Relaxed structures from a DFT study of these cases:
- a 2-atom Ti cluster on 4H-SiC(0001), with one H on each top Si atom
- a single Ti adatom on 4H-SiC(0001), with one H on each top Si atom
- a 3-atom Ti cluster on 4H-SiC(0001), with one H on each top Si atom

They can include metastable forms and reference structures, such as a clean host or a free molecule. Learned potentials proposed many of the starting structures, and made any amorphous part.

A slab (C48H24Si48Ti, net moment 4 μB), relaxed in r2SCAN+rVV10 with the first 36 atoms held:
121
Lattice="10.6518 0 0 -5.3259 9.2248 0 0 0 29.3" pbc="T T F"
H 0 0 2
H 5.326 0 2
H 2.663 1.537 2
H 7.989 1.537 2
H 0 3.075 2
H 5.326 3.075 2
H -2.663 4.612 2
H 2.663 4.612 2
H 0 6.15 2
H 5.326 6.15 2
H -2.663 7.687 2
H 2.663 7.687 2
C 0 0 3.098
C 5.326 0 3.098
C 2.663 1.537 3.098
C 7.989 1.537 3.098
C 0 3.075 3.098
C 5.326 3.075 3.098
C -2.663 4.612 3.098
C 2.663 4.612 3.098
C 0 6.15 3.098
C 5.326 6.15 3.098
C -2.663 7.687 3.098
C 2.663 7.687 3.098
Si 3.551 0 3.729
Si 8.876 0 3.729
Si 0.888 1.537 3.729
Si 6.214 1.537 3.729
Si -1.775 3.075 3.729
Si 3.551 3.075 3.729
Si 0.888 4.612 3.729
Si 6.214 4.612 3.729
Si -1.775 6.15 3.729
Si 3.551 6.15 3.729
Si -4.438 7.687 3.729
Si 0.888 7.687 3.729
C 3.551 0 5.616
C 8.876 0 5.617
C 0.887 1.537 5.617
C 6.215 1.538 5.615
C -1.775 3.075 5.617
C 3.551 3.075 5.617
C 0.888 4.611 5.615
C 6.214 4.612 5.617
C -1.775 6.149 5.616
C 3.55 6.149 5.617
C 0.888 7.687 5.616
C 6.212 7.687 5.615
Si 5.327 0.001 6.24
Si 2.663 1.537 6.244
Si 7.989 1.537 6.245
Si 0 3.074 6.245
Si 5.326 3.074 6.245
Si -2.663 4.612 6.244
Si 2.662 4.611 6.245
Si 0.001 6.147 6.24
Si 5.325 6.149 6.245
Si -2.665 7.686 6.24
Si 2.663 7.686 6.244
Si 5.325 9.223 6.245
C 5.327 0.002 8.122
C 2.663 1.535 8.127
C 7.988 1.536 8.129
C 0 3.072 8.128
C 5.326 3.074 8.129
C -2.663 4.612 8.128
C 2.662 4.611 8.129
C 0.001 6.145 8.122
C 5.325 6.148 8.128
C -2.668 7.685 8.122
C 2.662 7.686 8.127
C 5.325 9.223 8.129
Si -0.889 7.685 8.731
Si 4.436 1.536 8.76
Si 9.763 1.535 8.763
Si 1.774 3.072 8.761
Si 7.101 3.074 8.761
Si -0.889 4.609 8.761
Si 4.437 4.61 8.763
Si 1.775 6.148 8.76
Si 7.099 6.146 8.761
Si 4.437 7.685 8.761
Si -3.552 9.223 8.761
Si 1.776 9.222 8.76
C -0.889 7.685 10.627
C 4.437 1.534 10.655
C 9.763 1.535 10.656
C 1.775 3.071 10.652
C 7.101 3.074 10.652
C -0.889 4.61 10.655
C 4.437 4.61 10.656
C 1.773 6.148 10.656
C 7.101 6.147 10.655
C 4.436 7.685 10.652
C -3.55 9.222 10.656
C 1.774 9.222 10.655
Si -0.005 6.154 11.249
Si -2.657 7.685 11.249
Si -0.004 9.217 11.25
Si 2.663 1.535 11.274
Si 7.987 1.537 11.271
Si 0.001 3.073 11.271
Si 5.327 3.073 11.271
Si -2.663 4.611 11.274
Si 2.661 4.609 11.271
Si 5.324 6.15 11.271
Si 2.661 7.686 11.274
Si 5.325 9.221 11.271
H 5.351 0.042 12.784
H 2.66 1.541 12.763
H 7.981 1.535 12.76
H 0.003 3.078 12.76
H 5.328 3.067 12.76
H 2.656 4.61 12.76
H 7.984 4.603 12.763
H 0.024 6.1 12.784
H 5.328 6.154 12.76
H -2.717 7.683 12.784
H 2.668 7.686 12.763
H 5.328 9.217 12.76
Ti -0.891 7.679 13.689

A slab (C48H24Si48Ti, net moment 4 μB), relaxed in r2SCAN+rVV10 with the first 36 atoms held:
121
Lattice="10.6518 0 0 -5.3259 9.2248 0 0 0 29.3" pbc="T T F"
H 0 0 2
H 5.326 0 2
H 2.663 1.537 2
H 7.989 1.537 2
H 0 3.075 2
H 5.326 3.075 2
H -2.663 4.612 2
H 2.663 4.612 2
H 0 6.15 2
H 5.326 6.15 2
H -2.663 7.687 2
H 2.663 7.687 2
C 0 0 3.098
C 5.326 0 3.098
C 2.663 1.537 3.098
C 7.989 1.537 3.098
C 0 3.075 3.098
C 5.326 3.075 3.098
C -2.663 4.612 3.098
C 2.663 4.612 3.098
C 0 6.15 3.098
C 5.326 6.15 3.098
C -2.663 7.687 3.098
C 2.663 7.687 3.098
Si 3.551 0 3.729
Si 8.876 0 3.729
Si 0.888 1.537 3.729
Si 6.214 1.537 3.729
Si -1.775 3.075 3.729
Si 3.551 3.075 3.729
Si 0.888 4.612 3.729
Si 6.214 4.612 3.729
Si -1.775 6.15 3.729
Si 3.551 6.15 3.729
Si -4.438 7.687 3.729
Si 0.888 7.687 3.729
C 3.551 0 5.617
C 8.877 0 5.617
C 0.888 1.536 5.615
C 6.214 1.538 5.617
C -1.775 3.075 5.616
C 3.55 3.074 5.617
C 0.888 4.612 5.616
C 6.212 4.612 5.615
C -1.775 6.15 5.616
C 3.55 6.15 5.617
C -4.438 7.686 5.617
C 0.888 7.688 5.615
Si 5.326 -0.001 6.245
Si 2.662 1.536 6.245
Si 7.989 1.537 6.244
Si 0.001 3.072 6.24
Si 5.325 3.074 6.245
Si 2.663 4.611 6.244
Si 7.987 4.612 6.24
Si 5.325 6.148 6.245
Si 0.001 6.15 6.24
Si -2.663 7.687 6.244
Si 2.662 7.687 6.245
Si -5.326 9.223 6.245
C 2.662 1.536 8.129
C 7.99 1.537 8.128
C 0.001 3.069 8.123
C 5.324 3.073 8.128
C 2.662 4.611 8.127
C 7.983 4.611 8.123
C 5.325 6.148 8.129
C 0.001 6.152 8.123
C -2.663 7.685 8.128
C 2.662 7.686 8.129
C 0 9.223 8.129
C 5.326 9.222 8.129
Si -0.889 4.61 8.732
Si 4.437 1.535 8.763
Si 9.763 1.534 8.762
Si 1.776 3.072 8.761
Si 7.099 3.071 8.76
Si 4.437 4.61 8.761
Si 1.776 6.148 8.76
Si 7.099 6.149 8.76
Si -0.889 7.686 8.761
Si 4.437 7.685 8.763
Si -3.552 9.222 8.761
Si 1.775 9.224 8.761
C -0.89 4.61 10.628
C 4.436 1.535 10.656
C 9.763 1.536 10.656
C 1.774 3.074 10.656
C 7.1 3.071 10.655
C 4.436 4.61 10.653
C 1.774 6.146 10.655
C 7.1 6.149 10.655
C -0.888 7.683 10.656
C 4.437 7.685 10.656
C -3.551 9.221 10.653
C 1.775 9.223 10.653
Si -2.659 4.61 11.247
Si 2.661 1.534 11.271
Si 7.989 1.536 11.274
Si -0.003 3.08 11.251
Si 5.324 3.074 11.271
Si 2.661 4.611 11.275
Si -0.003 6.141 11.251
Si 5.324 6.146 11.271
Si -2.663 7.685 11.274
Si 2.661 7.687 11.271
Si -5.325 9.223 11.271
Si 0.001 9.223 11.271
H 0.002 0.004 12.76
H 2.656 1.535 12.76
H 7.985 1.529 12.763
H 0.027 3.02 12.783
H 5.327 3.078 12.76
H 2.67 4.612 12.764
H 7.946 4.608 12.777
H 5.327 6.143 12.76
H 0.031 6.203 12.783
H -2.666 7.691 12.763
H 2.655 7.684 12.76
H 0.001 9.217 12.76
Ti -0.842 4.616 13.682

A slab (C48H24Si48Ti, net moment 4 μB), relaxed in r2SCAN+rVV10 with the first 36 atoms held:
121
Lattice="10.6518 0 0 -5.3259 9.2248 0 0 0 29.3" pbc="T T F"
H 0 0 2
H 5.326 0 2
H 2.663 1.537 2
H 7.989 1.537 2
H 0 3.075 2
H 5.326 3.075 2
H -2.663 4.612 2
H 2.663 4.612 2
H 0 6.15 2
H 5.326 6.15 2
H -2.663 7.687 2
H 2.663 7.687 2
C 0 0 3.098
C 5.326 0 3.098
C 2.663 1.537 3.098
C 7.989 1.537 3.098
C 0 3.075 3.098
C 5.326 3.075 3.098
C -2.663 4.612 3.098
C 2.663 4.612 3.098
C 0 6.15 3.098
C 5.326 6.15 3.098
C -2.663 7.687 3.098
C 2.663 7.687 3.098
Si 3.551 0 3.729
Si 8.876 0 3.729
Si 0.888 1.537 3.729
Si 6.214 1.537 3.729
Si -1.775 3.075 3.729
Si 3.551 3.075 3.729
Si 0.888 4.612 3.729
Si 6.214 4.612 3.729
Si -1.775 6.15 3.729
Si 3.551 6.15 3.729
Si -4.438 7.687 3.729
Si 0.888 7.687 3.729
C 3.55 0 5.617
C 8.876 0 5.616
C 0.888 1.538 5.616
C 6.213 1.536 5.617
C -1.775 3.074 5.617
C 3.551 3.075 5.617
C 0.888 4.612 5.617
C 6.215 4.611 5.616
C -1.775 6.149 5.617
C 3.551 6.149 5.616
C -4.438 7.687 5.616
C 0.886 7.687 5.616
Si 0.001 0 6.241
Si 2.662 1.537 6.246
Si 7.988 1.536 6.245
Si 0 3.074 6.246
Si 5.326 3.073 6.246
Si 2.663 4.612 6.245
Si 7.988 4.61 6.246
Si -0.001 6.149 6.246
Si 5.326 6.147 6.242
Si -2.663 7.686 6.244
Si 2.661 7.686 6.242
Si -0.001 9.223 6.246
C 0.001 0.001 8.124
C 2.662 1.536 8.13
C 7.988 1.534 8.129
C 0 3.073 8.13
C 5.326 3.072 8.13
C 2.663 4.612 8.13
C 7.988 4.61 8.131
C -0.002 6.148 8.13
C 5.327 6.144 8.124
C -2.664 7.685 8.129
C 2.659 7.685 8.124
C -0.001 9.223 8.131
Si 4.437 7.684 8.736
Si 4.436 1.534 8.766
Si 9.762 1.536 8.762
Si 1.774 3.073 8.764
Si 7.1 3.072 8.764
Si -0.889 4.609 8.766
Si 4.436 4.608 8.763
Si 1.773 6.146 8.763
Si 7.101 6.147 8.763
Si -0.889 7.684 8.764
Si -3.55 9.221 8.762
Si 1.773 9.222 8.763
C 4.438 7.686 10.63
C 4.437 1.534 10.66
C 9.762 1.534 10.658
C 1.774 3.073 10.656
C 7.101 3.071 10.656
C -0.889 4.609 10.66
C 4.436 4.609 10.658
C 1.774 6.146 10.658
C 7.099 6.147 10.659
C -0.89 7.684 10.656
C -3.552 9.221 10.658
C 1.775 9.222 10.659
Si 2.661 1.537 11.275
Si 7.988 1.534 11.278
Si 0.001 3.073 11.275
Si 5.327 3.072 11.275
Si 2.662 4.61 11.278
Si 7.987 4.608 11.275
Si -0.002 6.149 11.275
Si 5.32 6.154 11.254
Si -2.665 7.685 11.278
Si 2.67 7.684 11.254
Si -0.002 9.22 11.275
Si 5.322 9.217 11.254
H 0.019 0.033 12.792
H 2.656 1.535 12.765
H 7.986 1.54 12.769
H 0.002 3.067 12.765
H 5.329 3.076 12.766
H 2.658 4.603 12.768
H 7.982 4.609 12.766
H 5.355 6.095 12.794
H 0.001 6.153 12.765
H -2.659 7.685 12.769
H 2.6 7.684 12.794
H 0 9.217 12.766
Ti 4.424 7.667 13.674

A slab (C48H24Si48Ti, net moment 4 μB), relaxed in r2SCAN+rVV10 with the first 36 atoms held:
121
Lattice="10.6518 0 0 -5.3259 9.2248 0 0 0 29.3" pbc="T T F"
H 0 0 2
H 5.326 0 2
H 2.663 1.537 2
H 7.989 1.537 2
H 0 3.075 2
H 5.326 3.075 2
H -2.663 4.612 2
H 2.663 4.612 2
H 0 6.15 2
H 5.326 6.15 2
H -2.663 7.687 2
H 2.663 7.687 2
C 0 0 3.098
C 5.326 0 3.098
C 2.663 1.537 3.098
C 7.989 1.537 3.098
C 0 3.075 3.098
C 5.326 3.075 3.098
C -2.663 4.612 3.098
C 2.663 4.612 3.098
C 0 6.15 3.098
C 5.326 6.15 3.098
C -2.663 7.687 3.098
C 2.663 7.687 3.098
Si 3.551 0 3.729
Si 8.876 0 3.729
Si 0.888 1.537 3.729
Si 6.214 1.537 3.729
Si -1.775 3.075 3.729
Si 3.551 3.075 3.729
Si 0.888 4.612 3.729
Si 6.214 4.612 3.729
Si -1.775 6.15 3.729
Si 3.551 6.15 3.729
Si -4.438 7.687 3.729
Si 0.888 7.687 3.729
C 3.55 0 5.616
C 8.876 -0.001 5.616
C 0.888 1.537 5.616
C 6.213 1.537 5.618
C -1.774 3.073 5.616
C 3.552 3.076 5.616
C 0.888 4.612 5.618
C 6.214 4.612 5.616
C -1.775 6.149 5.616
C 3.551 6.15 5.616
C -4.438 7.687 5.616
C 0.886 7.687 5.616
Si 10.651 -0.001 6.244
Si 2.664 1.538 6.242
Si 7.989 1.535 6.246
Si 0 3.073 6.245
Si 5.326 3.074 6.246
Si 2.663 4.612 6.246
Si 7.99 4.609 6.242
Si -0.001 6.149 6.246
Si 5.325 6.148 6.243
Si -2.663 7.686 6.243
Si 2.66 7.686 6.242
Si -0.001 9.223 6.246
C 2.664 1.539 8.123
C 7.989 1.533 8.13
C 0.001 3.071 8.13
C 5.326 3.075 8.13
C 2.664 4.613 8.13
C 7.99 4.606 8.123
C -0.003 6.148 8.13
C 5.325 6.148 8.126
C -2.664 7.685 8.126
C 2.658 7.686 8.123
C -0.003 9.223 8.13
C 5.325 9.223 8.128
Si 1.777 0.001 8.751
Si 4.437 1.537 8.763
Si 9.763 1.534 8.767
Si 1.776 3.074 8.763
Si 7.102 3.07 8.762
Si -0.888 4.607 8.763
Si 4.438 4.612 8.768
Si 1.772 6.148 8.762
Si 7.103 6.143 8.75
Si -0.891 7.684 8.767
Si 4.433 7.684 8.751
Si 1.772 9.221 8.763
C 1.78 0.009 10.643
C 7.108 6.135 10.642
C 4.424 7.686 10.642
C 4.438 1.539 10.655
C 9.769 1.526 10.663
C 1.777 3.076 10.655
C 7.103 3.069 10.655
C -0.887 4.606 10.655
C 4.444 4.622 10.663
C 1.77 6.149 10.655
C -0.9 7.685 10.663
C 1.77 9.222 10.656
Si 2.666 1.543 11.268
Si 7.991 1.531 11.274
Si 0.003 3.069 11.274
Si 5.328 3.078 11.273
Si 2.665 4.616 11.273
Si 7.992 4.603 11.268
Si -0.006 6.148 11.273
Si 5.342 6.177 11.265
Si -2.695 7.685 11.263
Si 2.655 7.686 11.268
Si -0.006 9.224 11.274
Si 5.34 9.197 11.265
H 5.32 0.002 12.763
H 10.614 0.058 12.794
H 2.657 1.527 12.76
H 7.986 1.531 12.764
H 0.005 3.072 12.764
H 5.331 3.073 12.763
H 2.659 4.617 12.763
H 7.983 4.618 12.76
H -0.003 6.145 12.763
H 5.275 6.06 12.796
H -2.583 7.682 12.792
H 2.673 7.684 12.76
Ti 6.201 7.644 13.698

A slab (C48H24Si48Ti), relaxed in r2SCAN+rVV10 with the first 36 atoms held:
121
Lattice="10.6518 0 0 -5.3259 9.2248 0 0 0 29.3" pbc="T T F"
H 0 0 2
H 5.326 0 2
H 2.663 1.537 2
H 7.989 1.537 2
H 0 3.075 2
H 5.326 3.075 2
H -2.663 4.612 2
H 2.663 4.612 2
H 0 6.15 2
H 5.326 6.15 2
H -2.663 7.687 2
H 2.663 7.687 2
C 0 0 3.098
C 5.326 0 3.098
C 2.663 1.537 3.098
C 7.989 1.537 3.098
C 0 3.075 3.098
C 5.326 3.075 3.098
C -2.663 4.612 3.098
C 2.663 4.612 3.098
C 0 6.15 3.098
C 5.326 6.15 3.098
C -2.663 7.687 3.098
C 2.663 7.687 3.098
Si 3.551 0 3.729
Si 8.876 0 3.729
Si 0.888 1.537 3.729
Si 6.214 1.537 3.729
Si -1.775 3.075 3.729
Si 3.551 3.075 3.729
Si 0.888 4.612 3.729
Si 6.214 4.612 3.729
Si -1.775 6.15 3.729
Si 3.551 6.15 3.729
Si -4.438 7.687 3.729
Si 0.888 7.687 3.729
C 3.552 0.001 5.619
C 0.888 1.538 5.619
C 6.215 1.535 5.615
C 3.551 3.075 5.615
C 8.875 3.075 5.619
C 0.885 4.612 5.615
C 6.214 4.612 5.615
C -1.776 6.15 5.619
C 3.551 6.15 5.615
C -4.437 7.689 5.615
C 0.889 7.686 5.619
C 3.551 9.224 5.619
Si 0.002 0 6.247
Si 5.328 -0.001 6.246
Si 2.664 1.539 6.248
Si 7.989 1.536 6.247
Si -0.001 3.076 6.247
Si 5.328 3.072 6.24
Si 2.661 4.612 6.24
Si 7.987 4.612 6.248
Si -0.001 6.149 6.247
Si 5.328 6.152 6.24
Si -2.663 7.689 6.247
Si 2.664 7.685 6.248
C 0.002 0.001 8.132
C 2.665 1.541 8.135
C 7.989 1.535 8.132
C -0.001 3.076 8.132
C 5.327 3.073 8.119
C 2.661 4.612 8.119
C 7.986 4.612 8.136
C -0.001 6.148 8.132
C 5.327 6.152 8.119
C -2.663 7.689 8.132
C 2.665 7.684 8.136
C 0.002 9.223 8.132
Si 1.778 0.004 8.768
Si -0.887 1.538 8.765
Si 4.443 1.54 8.764
Si 1.776 3.08 8.765
Si 7.097 3.072 8.765
Si -0.892 4.612 8.768
Si 4.439 4.612 8.751
Si 1.776 6.145 8.766
Si 7.097 6.152 8.765
Si -0.887 7.687 8.765
Si 4.443 7.685 8.764
Si 1.778 9.221 8.768
C 4.439 4.613 10.591
C 1.782 0.012 10.665
C -0.888 1.538 10.661
C 4.447 1.538 10.663
C 1.773 3.084 10.664
C 7.095 3.067 10.664
C -0.9 4.612 10.665
C 1.773 6.14 10.664
C -3.555 6.158 10.663
C -0.887 7.686 10.661
C 4.447 7.688 10.663
C 1.782 9.213 10.664
Si 5.312 3.098 11.249
Si 2.691 4.612 11.25
Si 5.313 6.127 11.247
Si 0.006 0.003 11.275
Si 7.988 1.531 11.275
Si 2.674 1.557 11.284
Si -0.004 3.078 11.275
Si 7.967 4.612 11.282
Si -0.004 6.146 11.275
Si -2.663 7.694 11.275
Si 2.674 7.668 11.283
Si 0.006 9.222 11.275
H 0.008 0.008 12.768
H 7.991 1.528 12.768
H 2.672 1.554 12.779
H -0.01 3.078 12.768
H 7.969 4.612 12.777
H -0.009 6.146 12.768
H -2.66 7.697 12.768
H 2.673 7.67 12.778
H 0.008 9.216 12.768
H 5.357 3.008 12.902
H 2.595 4.607 12.901
H 5.355 6.218 12.899
Ti 4.443 4.612 13.053

A slab (C48H24Si48Ti), relaxed in PBEsol with the first 36 atoms held:
121
Lattice="10.6518 0 0 -5.3259 9.2248 0 0 0 29.3" pbc="T T F"
H 0 0 2
H 5.326 0 2
H 2.663 1.537 2
H 7.989 1.537 2
H 0 3.075 2
H 5.326 3.075 2
H -2.663 4.612 2
H 2.663 4.612 2
H 0 6.15 2
H 5.326 6.15 2
H -2.663 7.687 2
H 2.663 7.687 2
C 0 0 3.098
C 5.326 0 3.098
C 2.663 1.537 3.098
C 7.989 1.537 3.098
C 0 3.075 3.098
C 5.326 3.075 3.098
C -2.663 4.612 3.098
C 2.663 4.612 3.098
C 0 6.15 3.098
C 5.326 6.15 3.098
C -2.663 7.687 3.098
C 2.663 7.687 3.098
Si 3.551 0 3.729
Si 8.876 0 3.729
Si 0.888 1.537 3.729
Si 6.214 1.537 3.729
Si -1.775 3.075 3.729
Si 3.551 3.075 3.729
Si 0.888 4.612 3.729
Si 6.214 4.612 3.729
Si -1.775 6.15 3.729
Si 3.551 6.15 3.729
Si -4.438 7.687 3.729
Si 0.888 7.687 3.729
C 3.552 0.001 5.62
C 0.888 1.538 5.62
C 6.215 1.535 5.615
C 3.551 3.075 5.615
C 8.876 3.075 5.62
C 0.885 4.612 5.615
C 6.214 4.612 5.616
C 3.551 6.15 5.616
C -1.776 6.15 5.62
C -4.436 7.69 5.615
C 0.888 7.686 5.62
C 3.552 9.223 5.62
Si 0.002 0 6.249
Si 5.328 -0.001 6.249
Si 2.664 1.539 6.25
Si 7.989 1.536 6.249
Si -0.001 3.076 6.249
Si 5.328 3.072 6.241
Si 2.66 4.612 6.241
Si 7.987 4.612 6.25
Si -0.001 6.149 6.249
Si 5.328 6.152 6.241
Si -2.663 7.689 6.249
Si 2.664 7.685 6.25
C 0.003 0.001 8.135
C 2.665 1.54 8.139
C 7.989 1.535 8.135
C -0.002 3.076 8.135
C 5.328 3.072 8.121
C 2.66 4.612 8.121
C 7.986 4.612 8.139
C -0.002 6.148 8.135
C 5.328 6.152 8.121
C -2.663 7.69 8.135
C 2.665 7.684 8.139
C 0.003 9.224 8.135
Si 1.778 0.004 8.773
Si -0.887 1.537 8.769
Si 4.443 1.54 8.768
Si 1.775 3.08 8.768
Si 7.097 3.072 8.768
Si -0.892 4.612 8.773
Si 4.438 4.612 8.752
Si 1.775 6.144 8.768
Si 7.097 6.152 8.768
Si -0.887 7.687 8.769
Si 4.443 7.684 8.768
Si 1.778 9.221 8.773
C 4.439 4.612 10.595
C 1.783 0.013 10.67
C -0.887 1.537 10.666
C 4.449 1.537 10.668
C 1.771 3.083 10.668
C 7.097 3.066 10.668
C -0.903 4.612 10.67
C 1.771 6.141 10.668
C -3.555 6.158 10.668
C -0.887 7.687 10.666
C 4.448 7.687 10.668
C 1.784 9.211 10.671
Si 5.313 3.098 11.246
Si 2.69 4.612 11.246
Si 5.313 6.127 11.245
Si 0.007 0.004 11.281
Si 7.989 1.53 11.281
Si 2.676 1.56 11.29
Si -0.006 3.079 11.281
Si 7.963 4.612 11.291
Si -0.007 6.146 11.281
Si -2.663 7.695 11.281
Si 2.676 7.665 11.29
Si 0.007 9.221 11.281
H 0.009 0.009 12.786
H 7.994 1.525 12.787
H 2.677 1.561 12.798
H -0.012 3.077 12.786
H 7.961 4.612 12.799
H -0.012 6.148 12.787
H -2.658 7.699 12.787
H 2.678 7.663 12.798
H 0.009 9.215 12.786
H 5.356 3.024 12.923
H 2.603 4.61 12.923
H 5.353 6.202 12.921
Ti 4.438 4.612 13.034

A slab (C48H24Si48Ti), relaxed in rev-vdW-DF2 with the first 36 atoms held:
121
Lattice="10.6518 0 0 -5.3259 9.2248 0 0 0 29.3" pbc="T T F"
H 0 0 2
H 5.326 0 2
H 2.663 1.537 2
H 7.989 1.537 2
H 0 3.075 2
H 5.326 3.075 2
H -2.663 4.612 2
H 2.663 4.612 2
H 0 6.15 2
H 5.326 6.15 2
H -2.663 7.687 2
H 2.663 7.687 2
C 0 0 3.098
C 5.326 0 3.098
C 2.663 1.537 3.098
C 7.989 1.537 3.098
C 0 3.075 3.098
C 5.326 3.075 3.098
C -2.663 4.612 3.098
C 2.663 4.612 3.098
C 0 6.15 3.098
C 5.326 6.15 3.098
C -2.663 7.687 3.098
C 2.663 7.687 3.098
Si 3.551 0 3.729
Si 8.876 0 3.729
Si 0.888 1.537 3.729
Si 6.214 1.537 3.729
Si -1.775 3.075 3.729
Si 3.551 3.075 3.729
Si 0.888 4.612 3.729
Si 6.214 4.612 3.729
Si -1.775 6.15 3.729
Si 3.551 6.15 3.729
Si -4.438 7.687 3.729
Si 0.888 7.687 3.729
C 3.551 0.001 5.626
C 0.888 1.538 5.626
C 6.215 1.535 5.623
C 3.551 3.075 5.623
C 8.875 3.075 5.626
C 0.885 4.612 5.622
C 6.214 4.612 5.623
C -1.777 6.15 5.626
C 3.551 6.15 5.623
C -4.437 7.689 5.623
C 0.888 7.686 5.626
C 3.551 9.224 5.626
Si 0.001 0 6.261
Si 2.664 1.539 6.262
Si 7.989 1.536 6.261
Si -0.001 3.076 6.261
Si 5.327 3.072 6.254
Si 2.66 4.612 6.254
Si 7.987 4.612 6.262
Si -0.001 6.149 6.261
Si 5.327 6.152 6.254
Si -2.663 7.689 6.261
Si 2.664 7.685 6.262
Si 0.001 9.224 6.261
C 5.326 3.072 8.14
C 2.66 4.612 8.14
C 5.327 6.152 8.14
C 0.002 0.001 8.153
C 2.664 1.54 8.156
C 7.988 1.535 8.154
C -0.002 3.076 8.153
C 7.985 4.612 8.157
C -0.002 6.148 8.153
C -2.663 7.689 8.154
C 2.664 7.684 8.156
C 0.002 9.223 8.153
Si 1.777 0.004 8.795
Si -0.888 1.538 8.791
Si 4.442 1.539 8.79
Si 1.775 3.079 8.79
Si 7.096 3.072 8.791
Si -0.892 4.612 8.795
Si 4.437 4.612 8.775
Si 1.775 6.145 8.791
Si 7.097 6.152 8.791
Si -0.888 7.687 8.791
Si 4.442 7.685 8.79
Si 1.777 9.221 8.795
C 4.439 4.613 10.624
C 1.782 0.011 10.7
C -0.888 1.538 10.695
C 4.446 1.537 10.696
C 1.772 3.083 10.696
C 7.096 3.067 10.697
C -0.9 4.612 10.699
C 1.771 6.142 10.696
C -3.555 6.157 10.697
C -0.888 7.687 10.695
C 4.446 7.688 10.696
C 1.781 9.213 10.7
Si 0.005 0.004 11.317
Si 7.988 1.531 11.318
Si 2.674 1.557 11.325
Si -0.005 3.078 11.317
Si 5.313 3.095 11.284
Si 2.688 4.612 11.286
Si 7.967 4.612 11.323
Si -0.005 6.146 11.317
Si 5.314 6.13 11.283
Si -2.663 7.694 11.317
Si 2.674 7.667 11.324
Si 0.005 9.221 11.317
H 0.006 0.007 12.82
H 7.992 1.528 12.82
H 2.676 1.56 12.829
H -0.008 3.078 12.819
H 7.967 4.613 12.828
H -0.007 6.146 12.819
H -2.66 7.696 12.82
H 2.675 7.665 12.829
H 0.006 9.218 12.819
H 5.368 3.001 12.96
H 2.586 4.611 12.955
H 5.367 6.222 12.957
Ti 4.441 4.611 13.092

A slab (C48H24Si48Ti2), relaxed in r2SCAN+rVV10 with the first 36 atoms held:
122
Lattice="10.6518 0 0 -5.3259 9.2248 0 0 0 29.3" pbc="T T F"
H 0 0 2
H 5.326 0 2
H 2.663 1.537 2
H 7.989 1.537 2
H 0 3.075 2
H 5.326 3.075 2
H -2.663 4.612 2
H 2.663 4.612 2
H 0 6.15 2
H 5.326 6.15 2
H -2.663 7.687 2
H 2.663 7.687 2
C 0 0 3.098
C 5.326 0 3.098
C 2.663 1.537 3.098
C 7.989 1.537 3.098
C 0 3.075 3.098
C 5.326 3.075 3.098
C -2.663 4.612 3.098
C 2.663 4.612 3.098
C 0 6.15 3.098
C 5.326 6.15 3.098
C -2.663 7.687 3.098
C 2.663 7.687 3.098
Si 3.551 0 3.729
Si 8.876 0 3.729
Si 0.888 1.537 3.729
Si 6.214 1.537 3.729
Si -1.775 3.075 3.729
Si 3.551 3.075 3.729
Si 0.888 4.612 3.729
Si 6.214 4.612 3.729
Si -1.775 6.15 3.729
Si 3.551 6.15 3.729
Si -4.438 7.687 3.729
Si 0.888 7.687 3.729
C 3.551 -0.001 5.614
C 8.876 0 5.618
C 0.888 1.537 5.615
C 6.213 1.537 5.617
C -1.776 3.075 5.615
C 3.551 3.076 5.618
C 0.888 4.613 5.617
C 6.213 4.612 5.617
C -1.775 6.149 5.619
C 3.552 6.15 5.617
C -4.438 7.687 5.617
C 0.889 7.686 5.618
Si 0.002 0 6.245
Si 2.664 1.537 6.242
Si 7.989 1.539 6.243
Si -0.001 3.075 6.241
Si 5.326 3.076 6.247
Si 2.664 4.615 6.248
Si 7.987 4.612 6.246
Si 0 6.149 6.246
Si 5.326 6.15 6.249
Si -2.663 7.688 6.246
Si 2.665 7.685 6.247
Si -0.001 9.223 6.243
C 0.003 0.001 8.126
C 2.665 1.536 8.123
C 7.99 1.54 8.127
C -0.002 3.074 8.122
C 5.326 3.075 8.132
C 2.664 4.616 8.135
C 7.986 4.611 8.131
C 0 6.148 8.135
C 5.327 6.15 8.132
C -2.662 7.689 8.128
C 2.667 7.685 8.135
C -0.001 9.222 8.129
Si 1.777 0 8.763
Si 7.103 0.004 8.752
Si -0.885 1.536 8.76
Si 4.437 1.535 8.758
Si 1.774 3.071 8.754
Si 7.1 3.075 8.765
Si -0.892 4.607 8.759
Si 4.443 4.618 8.779
Si -3.552 6.152 8.774
Si 1.776 6.15 8.766
Si -0.89 7.685 8.765
Si 4.45 7.686 8.773
C 7.105 0.007 10.638
C 1.764 3.055 10.633
C -3.54 6.156 10.649
C -0.887 1.539 10.652
C 4.439 1.523 10.655
C 7.102 3.072 10.674
C -0.894 4.601 10.654
C 4.45 4.596 10.653
C 1.761 6.16 10.676
C -0.887 7.685 10.673
C 4.455 7.693 10.664
C -3.548 9.223 10.656
Si 5.32 3.066 11.228
Si -0.018 6.135 11.232
Si 2.689 7.703 11.22
Si 0.004 0.004 11.276
Si 2.659 1.535 11.272
Si 7.997 1.534 11.268
Si 0.004 3.069 11.272
Si 2.661 4.576 11.266
Si 7.975 4.627 11.282
Si -2.672 7.682 11.277
Si 0.012 9.219 11.27
Si 5.35 6.159 11.42
H 0.006 0.023 12.767
H 5.354 0.006 12.764
H 2.664 1.547 12.763
H 7.993 1.511 12.761
H 5.247 3.046 12.777
H 0.009 3.076 12.764
H -2.646 4.624 12.774
H 0.027 6.076 12.779
H -2.668 7.688 12.769
H 2.477 7.871 12.75
Ti 4.237 4.824 13.198
Ti 2.096 6.043 13.222
H 3.749 6.452 13.88
H 2.68 4.676 14.395
